Relaxed surfaces of Ca5VO6 (C2/m)

Miller indices refer to the conventional cell with roughly a = 5.8 Å, b = 10.1 Å, c = 5.8 Å, beta = 109.5°. A slab's termination, or an adsorbate's site, needn't be the most stable one. Unless it was free, the lattice is the bulk crystal's, which may come from another functional.

A (131) slab with H2O added as an adsorbate (40 Ca, 2 H, 49 O and 8 V atoms), relaxed in r2SCAN+U with the first 24 atoms held:
99
Lattice="7.4435 0 0 1.5059 17.8734 0 0 0 22.2231" pbc="T T F"
Ca 2.187 0.761 6.333
Ca 3.76 3.708 6.307
Ca 0.721 5.194 6.332
O 2.998 5.953 6.33
Ca 5.225 6.715 6.342
Ca 2.221 8.233 6.328
Ca 6.661 9.697 6.333
Ca 8.234 12.645 6.306
Ca 5.195 14.13 6.331
O 7.473 14.89 6.33
Ca 2.256 15.653 6.341
Ca 6.696 17.17 6.328
O 7.403 0.094 6.366
O 4.545 1.538 6.364
O 1.406 2.953 6.386
O 5.971 4.384 6.369
O 7.428 7.459 6.431
O 4.434 9.03 6.366
O 1.576 10.476 6.364
O 5.88 11.89 6.386
O 3.002 13.321 6.369
O 4.459 16.396 6.431
V 6.692 2.242 6.528
V 3.722 11.178 6.528
O 2.243 0.682 8.64
O 5.274 6.739 8.642
O 2.307 15.675 8.644
Ca 0.005 0.002 8.668
Ca 4.443 1.499 8.692
O 6.699 2.24 8.664
Ca 1.491 2.995 8.697
O 3.705 3.732 8.736
Ca 5.936 4.483 8.699
O 0.708 5.295 8.662
Ca 2.95 5.956 8.681
V 7.441 7.455 8.661
O 2.159 8.171 8.661
Ca 4.479 8.938 8.668
O 6.718 9.617 8.651
Ca 1.478 10.431 8.69
O 3.737 11.177 8.663
Ca 5.971 11.938 8.699
O 8.184 12.669 8.738
Ca 2.973 13.425 8.701
O 5.189 14.229 8.668
Ca 7.432 14.893 8.685
V 4.473 16.391 8.66
O 6.634 17.109 8.664
O 7.396 0 11.044
Ca 2.238 0.752 11.011
Ca 0.749 5.229 11.033
Ca 5.209 6.7 11.02
O 7.441 7.455 10.984
Ca 2.209 8.188 11.02
Ca 6.706 9.689 11.024
Ca 3.707 11.185 11.046
Ca 2.266 15.65 11.036
O 4.485 16.397 10.967
Ca 6.666 17.131 10.996
O 4.424 1.557 11.092
Ca 6.646 2.242 11.063
O 1.54 3.025 11.05
V 3.701 3.726 11.063
O 5.865 4.446 11.08
O 2.992 5.893 11.056
O 4.446 8.947 11.055
O 1.467 10.505 11.066
O 6.027 11.955 11.062
V 8.191 12.659 11.051
O 2.913 13.383 11.084
Ca 5.225 14.187 11.057
O 7.479 14.827 11.063
V 0.07 0.061 13.162
V 4.461 8.938 13.189
O 2.069 0.742 13.275
O 3.708 3.731 13.3
O 5.174 6.803 13.349
O 2.303 8.231 13.331
O 8.214 12.642 13.288
O 6.942 17.137 13.287
O 6.7 2.155 13.359
Ca 1.458 2.972 13.381
Ca 5.917 4.473 13.379
O 0.698 5.241 13.384
Ca 2.98 5.995 13.389
Ca 7.387 7.476 13.411
O 6.608 9.644 13.353
Ca 1.528 10.416 13.386
O 3.755 11.092 13.352
Ca 5.961 11.87 13.393
Ca 2.989 13.396 13.382
O 5.205 14.181 13.41
Ca 7.494 14.827 13.369
O 2.221 15.727 13.372
Ca 4.409 1.53 13.511
Ca 4.346 16.455 13.644
H 6.63 17.262 14.239
O 5.572 17.693 15.276
H 5.75 17.674 16.216

A (131) slab with H2O added as an adsorbate (40 Ca, 2 H, 49 O and 8 V atoms), relaxed in r2SCAN+U with the first 24 atoms held:
99
Lattice="7.4435 0 0 1.5059 17.8734 0 0 0 22.2231" pbc="T T F"
Ca 2.187 0.761 6.333
Ca 3.76 3.708 6.307
Ca 0.721 5.194 6.332
O 2.998 5.953 6.33
Ca 5.225 6.715 6.342
Ca 2.221 8.233 6.328
Ca 6.661 9.697 6.333
Ca 8.234 12.645 6.306
Ca 5.195 14.13 6.331
O 7.473 14.89 6.33
Ca 2.256 15.653 6.341
Ca 6.696 17.17 6.328
O 7.403 0.094 6.366
O 4.545 1.538 6.364
O 1.406 2.953 6.386
O 5.971 4.384 6.369
O 7.428 7.459 6.431
O 4.434 9.03 6.366
O 1.576 10.476 6.364
O 5.88 11.89 6.386
O 3.002 13.321 6.369
O 4.459 16.396 6.431
V 6.692 2.242 6.528
V 3.722 11.178 6.528
O 5.273 6.741 8.638
O 6.714 9.614 8.646
Ca 0.007 0.001 8.67
O 2.246 0.678 8.652
Ca 4.448 1.492 8.693
O 6.706 2.241 8.662
Ca 1.5 2.997 8.693
O 3.708 3.733 8.731
Ca 5.938 4.489 8.693
O 0.711 5.292 8.66
Ca 2.952 5.96 8.676
V 7.439 7.456 8.657
O 2.156 8.169 8.655
Ca 4.474 8.942 8.667
Ca 1.473 10.433 8.687
O 3.731 11.179 8.663
Ca 5.968 11.935 8.697
O 8.181 12.673 8.715
Ca 2.969 13.418 8.706
O 5.183 14.235 8.674
Ca 7.422 14.888 8.691
O 2.31 15.677 8.655
V 4.48 16.39 8.667
O 6.637 17.106 8.668
Ca 2.238 0.76 11.025
Ca 6.671 2.264 11.034
V 3.71 3.74 11.048
Ca 0.754 5.236 11.029
O 2.995 5.893 11.047
Ca 5.208 6.706 11.014
O 7.438 7.452 10.978
Ca 2.205 8.192 11.012
Ca 6.695 9.689 11.015
O 5.997 11.941 11.049
V 8.178 12.659 11.046
Ca 2.248 15.621 11.012
O 4.486 16.394 11.013
Ca 6.714 17.109 11.038
O 7.427 0.016 11.061
O 4.44 1.577 11.068
O 1.55 3.023 11.051
O 5.874 4.453 11.071
O 4.438 8.946 11.053
O 1.459 10.484 11.051
Ca 3.686 11.193 11.056
O 2.905 13.393 11.114
Ca 5.224 14.154 11.071
O 7.48 14.832 11.086
V 7.408 0.147 13.185
V 4.449 8.937 13.188
O 8.161 12.598 13.174
O 3.724 3.745 13.281
O 5.176 6.8 13.344
O 2.292 8.224 13.324
O 6.593 9.633 13.346
O 2.241 15.946 13.313
O 6.79 17.195 13.349
O 2.144 0.75 13.355
Ca 4.48 1.525 13.379
O 6.715 2.191 13.354
Ca 1.497 2.989 13.383
Ca 5.925 4.491 13.373
O 0.709 5.241 13.382
Ca 2.985 6.003 13.382
Ca 7.387 7.476 13.406
Ca 1.493 10.4 13.371
O 3.732 11.07 13.368
Ca 5.954 11.858 13.383
O 5.178 14.178 13.421
Ca 4.543 16.458 13.401
Ca 2.938 13.295 13.539
Ca 7.439 14.823 13.52
H 2.124 15.578 14.245
O 1.719 14.451 15.239
H 1.781 14.613 16.181

A (131) slab with H2O added as an adsorbate (40 Ca, 2 H, 49 O and 8 V atoms), relaxed in r2SCAN+U with the first 24 atoms held:
99
Lattice="7.4435 0 0 1.5059 17.8734 0 0 0 22.2231" pbc="T T F"
Ca 2.187 0.761 6.333
Ca 3.76 3.708 6.307
Ca 0.721 5.194 6.332
O 2.998 5.953 6.33
Ca 5.225 6.715 6.342
Ca 2.221 8.233 6.328
Ca 6.661 9.697 6.333
Ca 8.234 12.645 6.306
Ca 5.195 14.13 6.331
O 7.473 14.89 6.33
Ca 2.256 15.653 6.341
Ca 6.696 17.17 6.328
O 7.403 0.094 6.366
O 4.545 1.538 6.364
O 1.406 2.953 6.386
O 5.971 4.384 6.369
O 7.428 7.459 6.431
O 4.434 9.03 6.366
O 1.576 10.476 6.364
O 5.88 11.89 6.386
O 3.002 13.321 6.369
O 4.459 16.396 6.431
V 6.692 2.242 6.528
V 3.722 11.178 6.528
O 5.274 6.739 8.645
O 2.311 15.676 8.642
Ca 0.008 0.001 8.672
O 2.246 0.678 8.654
Ca 4.443 1.495 8.693
O 6.702 2.239 8.668
Ca 1.497 2.999 8.694
O 3.708 3.733 8.712
Ca 5.933 4.488 8.699
O 0.704 5.294 8.664
Ca 2.944 5.958 8.681
V 7.437 7.455 8.661
O 2.154 8.174 8.658
Ca 4.477 8.935 8.67
O 6.716 9.616 8.65
Ca 1.475 10.432 8.689
O 3.736 11.176 8.662
Ca 5.973 11.931 8.694
O 8.182 12.671 8.732
Ca 2.971 13.419 8.695
O 5.188 14.23 8.663
Ca 7.427 14.898 8.683
V 4.479 16.393 8.663
O 6.637 17.11 8.667
Ca 2.247 0.758 11.033
Ca 6.656 2.258 11.027
O 1.527 3.011 11.047
V 3.71 3.744 11.032
Ca 0.724 5.228 11.046
O 2.977 5.913 11.042
Ca 5.202 6.69 11.029
O 7.432 7.455 10.99
Ca 2.201 8.192 11.014
Ca 6.7 9.688 11.024
Ca 3.702 11.182 11.046
Ca 5.24 14.163 11.033
Ca 2.257 15.628 11.009
O 4.486 16.388 10.991
Ca 6.693 17.147 11.043
O 7.429 0.011 11.064
O 4.445 1.572 11.091
O 5.873 4.441 11.1
O 4.441 8.945 11.057
O 1.46 10.51 11.064
O 6.025 11.95 11.055
V 8.187 12.665 11.054
O 2.913 13.381 11.075
O 7.481 14.829 11.057
O 3.682 3.766 13.157
V 4.451 8.949 13.192
V 1.558 17.757 13.185
O 6.856 2.008 13.311
O 2.284 8.24 13.327
O 8.202 12.659 13.286
O 6.809 17.161 13.349
O 2.171 0.698 13.367
Ca 1.563 3.008 13.353
O 0.689 5.224 13.394
Ca 2.957 6.017 13.374
O 5.158 6.816 13.368
Ca 7.382 7.487 13.412
O 6.599 9.648 13.352
Ca 1.517 10.427 13.383
O 3.747 11.093 13.35
Ca 5.962 11.884 13.389
Ca 2.968 13.397 13.376
O 5.197 14.161 13.386
Ca 7.468 14.908 13.385
O 2.237 15.713 13.356
Ca 4.464 16.399 13.412
Ca 4.43 1.514 13.512
Ca 5.841 4.543 13.533
H 6.558 2.232 14.247
O 5.547 2.882 15.241
H 5.687 2.795 16.184

A (131) slab with NH3 added as an adsorbate (40 Ca, 3 H, 1 N, 48 O and 8 V atoms), relaxed in r2SCAN+U with the first 24 atoms held:
100
Lattice="7.4435 0 0 1.5059 17.8734 0 0 0 22.2231" pbc="T T F"
Ca 2.187 0.761 6.333
Ca 3.76 3.708 6.307
Ca 0.721 5.194 6.332
O 2.998 5.953 6.33
Ca 5.225 6.715 6.342
Ca 2.221 8.233 6.328
Ca 6.661 9.697 6.333
Ca 8.234 12.645 6.306
Ca 5.195 14.13 6.331
O 7.473 14.89 6.33
Ca 2.256 15.653 6.341
Ca 6.696 17.17 6.328
O 7.403 0.094 6.366
O 4.545 1.538 6.364
O 1.406 2.953 6.386
O 5.971 4.384 6.369
O 7.428 7.459 6.431
O 4.434 9.03 6.366
O 1.576 10.476 6.364
O 5.88 11.89 6.386
O 3.002 13.321 6.369
O 4.459 16.396 6.431
V 6.692 2.242 6.528
V 3.722 11.178 6.528
O 5.275 6.74 8.641
O 2.306 15.677 8.645
Ca 0.004 0.002 8.673
O 2.243 0.679 8.652
Ca 4.445 1.494 8.693
O 6.704 2.24 8.663
Ca 1.496 2.994 8.695
O 3.706 3.734 8.733
Ca 5.938 4.483 8.698
O 0.71 5.294 8.664
Ca 2.951 5.958 8.679
V 7.441 7.455 8.661
O 2.158 8.172 8.661
Ca 4.478 8.938 8.668
O 6.717 9.616 8.65
Ca 1.476 10.432 8.69
O 3.735 11.177 8.663
Ca 5.971 11.932 8.694
O 8.18 12.67 8.734
Ca 2.967 13.424 8.698
O 5.185 14.229 8.664
Ca 7.427 14.897 8.681
V 4.472 16.393 8.664
O 6.632 17.108 8.667
Ca 2.22 0.752 11.033
Ca 0.752 5.229 11.035
Ca 5.211 6.702 11.019
O 7.442 7.454 10.985
Ca 2.209 8.191 11.021
Ca 6.703 9.69 11.025
Ca 3.701 11.184 11.047
Ca 5.225 14.164 11.033
Ca 2.24 15.647 11.032
O 4.475 16.389 10.989
Ca 6.692 17.134 11.034
O 7.416 0.013 11.065
O 4.431 1.571 11.065
Ca 6.673 2.243 11.057
O 1.548 3.017 11.056
V 3.707 3.734 11.053
O 5.873 4.449 11.074
O 2.994 5.895 11.052
O 4.444 8.947 11.054
O 1.462 10.507 11.066
O 6.022 11.951 11.055
V 8.183 12.665 11.053
O 2.904 13.383 11.075
O 7.469 14.83 11.054
V 4.457 8.944 13.189
V 7.426 0.015 13.28
O 3.715 3.737 13.287
O 2.299 8.235 13.332
O 8.193 12.656 13.288
O 2.164 0.725 13.361
Ca 4.474 1.501 13.371
O 6.702 2.193 13.361
Ca 1.482 2.959 13.382
Ca 5.923 4.473 13.374
O 0.709 5.24 13.39
Ca 2.984 5.995 13.384
O 5.176 6.808 13.35
Ca 7.389 7.479 13.409
O 6.604 9.646 13.354
Ca 1.518 10.423 13.383
O 3.746 11.088 13.353
Ca 5.957 11.883 13.387
Ca 2.957 13.402 13.375
O 5.186 14.161 13.389
Ca 7.454 14.909 13.369
O 2.217 15.7 13.375
Ca 4.427 16.415 13.395
O 6.744 17.157 13.361
N 8.805 17.702 15.487
H 7.811 17.535 15.617
H 1.86 16.848 15.715
H 0.158 0.574 16.101

A (131) slab with NH3 added as an adsorbate (40 Ca, 3 H, 1 N, 48 O and 8 V atoms), relaxed in r2SCAN+U with the first 24 atoms held:
100
Lattice="7.4435 0 0 1.5059 17.8734 0 0 0 22.2231" pbc="T T F"
Ca 2.187 0.761 6.333
Ca 3.76 3.708 6.307
Ca 0.721 5.194 6.332
O 2.998 5.953 6.33
Ca 5.225 6.715 6.342
Ca 2.221 8.233 6.328
Ca 6.661 9.697 6.333
Ca 8.234 12.645 6.306
Ca 5.195 14.13 6.331
O 7.473 14.89 6.33
Ca 2.256 15.653 6.341
Ca 6.696 17.17 6.328
O 7.403 0.094 6.366
O 4.545 1.538 6.364
O 1.406 2.953 6.386
O 5.971 4.384 6.369
O 7.428 7.459 6.431
O 4.434 9.03 6.366
O 1.576 10.476 6.364
O 5.88 11.89 6.386
O 3.002 13.321 6.369
O 4.459 16.396 6.431
V 6.692 2.242 6.528
V 3.722 11.178 6.528
O 5.275 6.74 8.642
O 2.304 15.676 8.642
Ca 0.003 0 8.67
O 2.242 0.682 8.651
Ca 4.444 1.493 8.692
O 6.704 2.241 8.664
Ca 1.497 2.992 8.696
O 3.706 3.734 8.734
Ca 5.938 4.483 8.697
O 0.71 5.294 8.665
Ca 2.951 5.957 8.68
V 7.441 7.455 8.662
O 2.158 8.171 8.663
Ca 4.478 8.939 8.668
O 6.717 9.616 8.652
Ca 1.476 10.434 8.691
O 3.735 11.176 8.664
Ca 5.97 11.937 8.696
O 8.181 12.67 8.735
Ca 2.969 13.425 8.698
O 5.186 14.227 8.665
Ca 7.426 14.897 8.683
V 4.473 16.392 8.664
O 6.635 17.109 8.664
Ca 2.229 0.743 11.032
Ca 6.671 2.247 11.049
Ca 0.753 5.228 11.036
Ca 5.21 6.702 11.02
O 7.442 7.453 10.986
Ca 2.208 8.191 11.022
Ca 6.703 9.691 11.025
Ca 3.702 11.186 11.048
Ca 5.224 14.174 11.046
Ca 2.25 15.646 11.027
O 4.475 16.389 10.964
Ca 6.675 17.125 11.03
O 7.412 0.011 11.057
O 4.43 1.573 11.068
O 1.547 3.016 11.057
V 3.706 3.731 11.056
O 5.873 4.447 11.078
O 2.994 5.894 11.055
O 4.444 8.947 11.056
O 1.462 10.507 11.068
O 6.022 11.952 11.056
V 8.182 12.67 11.056
O 2.904 13.385 11.079
O 7.469 14.829 11.056
V 7.421 0.013 13.191
V 4.457 8.945 13.191
O 3.718 3.73 13.292
O 2.298 8.234 13.335
O 8.196 12.662 13.293
O 6.792 17.18 13.345
O 2.125 0.722 13.356
Ca 4.482 1.491 13.376
O 6.71 2.16 13.359
Ca 1.482 2.955 13.385
Ca 5.923 4.471 13.375
O 0.706 5.235 13.391
Ca 2.983 5.993 13.384
O 5.176 6.802 13.352
Ca 7.388 7.478 13.409
O 6.603 9.645 13.357
Ca 1.518 10.426 13.382
O 3.745 11.09 13.356
Ca 5.959 11.888 13.383
Ca 2.955 13.411 13.371
O 5.185 14.151 13.406
Ca 7.455 14.928 13.374
O 2.196 15.737 13.358
Ca 4.409 16.421 13.509
N 4.723 16.165 16.068
H 4.926 15.18 16.195
H 5.541 16.681 16.373
H 3.955 16.406 16.681

A (131) slab with NH3 added as an adsorbate (40 Ca, 3 H, 1 N, 48 O and 8 V atoms), relaxed in r2SCAN+U with the first 24 atoms held:
100
Lattice="7.4435 0 0 1.5059 17.8734 0 0 0 22.2231" pbc="T T F"
Ca 2.187 0.761 6.333
Ca 3.76 3.708 6.307
Ca 0.721 5.194 6.332
O 2.998 5.953 6.33
Ca 5.225 6.715 6.342
Ca 2.221 8.233 6.328
Ca 6.661 9.697 6.333
Ca 8.234 12.645 6.306
Ca 5.195 14.13 6.331
O 7.473 14.89 6.33
Ca 2.256 15.653 6.341
Ca 6.696 17.17 6.328
O 7.403 0.094 6.366
O 4.545 1.538 6.364
O 1.406 2.953 6.386
O 5.971 4.384 6.369
O 7.428 7.459 6.431
O 4.434 9.03 6.366
O 1.576 10.476 6.364
O 5.88 11.89 6.386
O 3.002 13.321 6.369
O 4.459 16.396 6.431
V 6.692 2.242 6.528
V 3.722 11.178 6.528
O 5.275 6.74 8.642
O 2.307 15.677 8.641
Ca 0.003 0.003 8.67
O 2.244 0.679 8.651
Ca 4.447 1.497 8.692
O 6.704 2.24 8.666
Ca 1.495 2.997 8.696
O 3.707 3.734 8.731
Ca 5.938 4.484 8.701
O 0.71 5.294 8.668
Ca 2.95 5.957 8.682
V 7.441 7.455 8.662
O 2.157 8.172 8.662
Ca 4.478 8.938 8.669
O 6.718 9.616 8.651
Ca 1.476 10.432 8.691
O 3.735 11.177 8.663
Ca 5.971 11.932 8.695
O 8.181 12.67 8.733
Ca 2.969 13.422 8.697
O 5.185 14.23 8.663
Ca 7.427 14.895 8.68
V 4.473 16.392 8.661
O 6.633 17.108 8.662
Ca 2.231 0.75 11.022
Ca 0.745 5.229 11.048
Ca 5.21 6.699 11.021
O 7.442 7.454 10.99
Ca 2.208 8.192 11.022
Ca 6.703 9.692 11.026
Ca 3.702 11.186 11.048
Ca 5.23 14.165 11.036
Ca 2.244 15.637 11.019
O 4.476 16.389 10.985
Ca 6.686 17.127 11.022
O 7.416 0.009 11.056
O 4.434 1.569 11.069
Ca 6.667 2.255 11.063
O 1.544 3.015 11.054
V 3.711 3.735 11.055
O 5.875 4.449 11.083
O 2.99 5.896 11.055
O 4.444 8.949 11.054
O 1.462 10.509 11.066
O 6.023 11.953 11.056
V 8.183 12.668 11.056
O 2.906 13.384 11.076
O 7.471 14.83 11.054
V 7.432 -0.002 13.19
V 4.457 8.949 13.188
O 3.712 3.726 13.268
O 5.172 6.82 13.345
O 2.296 8.239 13.333
O 8.196 12.665 13.288
O 6.776 17.167 13.334
O 2.139 0.708 13.353
Ca 4.488 1.486 13.383
O 6.731 2.121 13.377
Ca 1.503 2.948 13.366
Ca 5.888 4.504 13.438
O 0.723 5.239 13.416
Ca 2.982 6.001 13.386
Ca 7.387 7.488 13.411
O 6.604 9.652 13.355
Ca 1.519 10.43 13.384
O 3.745 11.097 13.353
Ca 5.959 11.891 13.389
Ca 2.957 13.408 13.376
O 5.185 14.17 13.389
Ca 7.461 14.927 13.386
O 2.213 15.733 13.35
Ca 4.425 16.412 13.41
H 6.845 2.975 15.398
H 7.544 4.46 15.543
N 6.731 3.905 15.808
H 6.688 3.831 16.815

A (131) slab with NH3 added as an adsorbate (40 Ca, 3 H, 1 N, 48 O and 8 V atoms), relaxed in r2SCAN+U with the first 24 atoms held:
100
Lattice="7.4435 0 0 1.5059 17.8734 0 0 0 22.2231" pbc="T T F"
Ca 2.187 0.761 6.333
Ca 3.76 3.708 6.307
Ca 0.721 5.194 6.332
O 2.998 5.953 6.33
Ca 5.225 6.715 6.342
Ca 2.221 8.233 6.328
Ca 6.661 9.697 6.333
Ca 8.234 12.645 6.306
Ca 5.195 14.13 6.331
O 7.473 14.89 6.33
Ca 2.256 15.653 6.341
Ca 6.696 17.17 6.328
O 7.403 0.094 6.366
O 4.545 1.538 6.364
O 1.406 2.953 6.386
O 5.971 4.384 6.369
O 7.428 7.459 6.431
O 4.434 9.03 6.366
O 1.576 10.476 6.364
O 5.88 11.89 6.386
O 3.002 13.321 6.369
O 4.459 16.396 6.431
V 6.692 2.242 6.528
V 3.722 11.178 6.528
O 2.244 0.679 8.65
O 5.275 6.74 8.641
O 2.306 15.677 8.643
Ca 0.004 0.001 8.673
Ca 4.446 1.494 8.693
O 6.705 2.24 8.664
Ca 1.496 2.994 8.695
O 3.706 3.734 8.733
Ca 5.938 4.483 8.698
O 0.71 5.294 8.663
Ca 2.951 5.958 8.679
V 7.441 7.455 8.661
O 2.157 8.172 8.661
Ca 4.478 8.938 8.668
O 6.717 9.616 8.65
Ca 1.476 10.432 8.69
O 3.735 11.177 8.663
Ca 5.97 11.933 8.694
O 8.18 12.67 8.734
Ca 2.967 13.424 8.698
O 5.185 14.23 8.664
Ca 7.426 14.897 8.682
V 4.474 16.393 8.664
O 6.634 17.108 8.671
Ca 2.223 0.751 11.028
Ca 0.752 5.229 11.035
Ca 5.21 6.702 11.019
O 7.441 7.454 10.984
Ca 2.208 8.191 11.021
Ca 6.702 9.69 11.025
Ca 3.7 11.184 11.047
Ca 5.224 14.166 11.034
Ca 2.241 15.646 11.028
O 4.478 16.39 10.989
Ca 6.693 17.133 11.04
O 7.419 0.012 11.065
O 4.433 1.57 11.064
Ca 6.675 2.243 11.057
O 1.548 3.019 11.055
V 3.707 3.735 11.052
O 5.872 4.448 11.074
O 2.994 5.895 11.052
O 4.443 8.947 11.054
O 1.461 10.507 11.065
O 6.021 11.951 11.055
V 8.182 12.665 11.053
O 2.903 13.382 11.073
O 7.467 14.831 11.055
V 4.456 8.944 13.189
V 0.006 0.018 13.273
O 2.167 0.729 13.347
O 3.714 3.738 13.286
O 5.175 6.807 13.35
O 2.298 8.235 13.332
O 8.191 12.656 13.287
Ca 4.466 1.507 13.365
O 6.701 2.191 13.363
Ca 1.481 2.959 13.385
Ca 5.922 4.475 13.373
O 0.707 5.24 13.39
Ca 2.983 5.996 13.384
Ca 7.388 7.479 13.409
O 6.603 9.646 13.354
Ca 1.517 10.423 13.383
O 3.744 11.087 13.352
Ca 5.954 11.884 13.387
Ca 2.955 13.404 13.373
O 5.184 14.16 13.389
Ca 7.456 14.905 13.369
O 2.213 15.701 13.357
Ca 4.413 16.415 13.411
O 6.739 17.157 13.383
H 7.651 17.479 15.258
N 8.6 17.801 15.469
H 7.047 0.807 15.967
H 1.628 17.114 16.043

A (131) slab (40 Ca, 48 O and 8 V atoms), relaxed in r2SCAN+U with the first 24 atoms held:
96
Lattice="7.4435 0 0 1.5059 17.8734 0 0 0 22.2231" pbc="T T F"
Ca 2.187 0.761 6.333
Ca 3.76 3.708 6.307
Ca 0.721 5.194 6.332
O 2.998 5.953 6.33
Ca 5.225 6.715 6.342
Ca 2.221 8.233 6.328
Ca 6.661 9.697 6.333
Ca 8.234 12.645 6.306
Ca 5.195 14.13 6.331
O 7.473 14.89 6.33
Ca 2.256 15.653 6.341
Ca 6.696 17.17 6.328
O 7.403 0.094 6.366
O 4.545 1.538 6.364
O 1.406 2.953 6.386
O 5.971 4.384 6.369
O 7.428 7.459 6.431
O 4.434 9.03 6.366
O 1.576 10.476 6.364
O 5.88 11.89 6.386
O 3.002 13.321 6.369
O 4.459 16.396 6.431
V 6.692 2.242 6.528
V 3.722 11.178 6.528
O 5.275 6.74 8.642
O 2.306 15.677 8.641
Ca 0.004 0.001 8.669
O 2.243 0.68 8.651
Ca 4.445 1.496 8.692
O 6.705 2.24 8.663
Ca 1.497 2.996 8.696
O 3.707 3.733 8.734
Ca 5.938 4.485 8.698
O 0.711 5.293 8.664
Ca 2.952 5.958 8.681
V 7.441 7.456 8.662
O 2.158 8.171 8.662
Ca 4.478 8.938 8.669
O 6.718 9.616 8.651
Ca 1.476 10.432 8.692
O 3.735 11.177 8.663
Ca 5.971 11.933 8.695
O 8.181 12.67 8.734
Ca 2.968 13.422 8.698
O 5.185 14.23 8.664
Ca 7.426 14.895 8.681
V 4.472 16.392 8.661
O 6.633 17.108 8.662
Ca 2.229 0.754 11.027
Ca 0.754 5.229 11.038
Ca 5.211 6.702 11.022
O 7.443 7.454 10.986
Ca 2.209 8.191 11.024
Ca 6.703 9.691 11.028
Ca 5.228 14.166 11.038
Ca 2.242 15.639 11.021
O 4.473 16.391 10.986
Ca 6.684 17.128 11.024
O 7.413 0.01 11.057
O 4.432 1.571 11.068
Ca 6.67 2.249 11.05
O 1.548 3.015 11.057
V 3.708 3.732 11.057
O 5.874 4.447 11.078
O 2.995 5.894 11.055
O 4.444 8.947 11.056
O 1.462 10.508 11.068
Ca 3.701 11.186 11.05
O 6.022 11.953 11.057
V 8.182 12.668 11.057
O 2.904 13.384 11.077
O 7.469 14.831 11.055
V 7.426 0.009 13.19
V 4.458 8.946 13.191
O 3.722 3.728 13.288
O 2.299 8.234 13.333
O 8.195 12.664 13.288
O 2.208 15.739 13.35
O 6.774 17.172 13.333
O 2.129 0.711 13.355
Ca 4.487 1.49 13.386
O 6.716 2.157 13.353
Ca 1.484 2.953 13.39
Ca 5.925 4.47 13.378
O 0.708 5.234 13.389
Ca 2.985 5.993 13.388
O 5.178 6.803 13.35
Ca 7.389 7.479 13.413
O 6.604 9.649 13.355
Ca 1.518 10.427 13.386
O 3.746 11.093 13.353
Ca 5.958 11.891 13.391
Ca 2.954 13.41 13.378
O 5.181 14.171 13.389
Ca 7.459 14.931 13.387
Ca 4.42 16.417 13.413
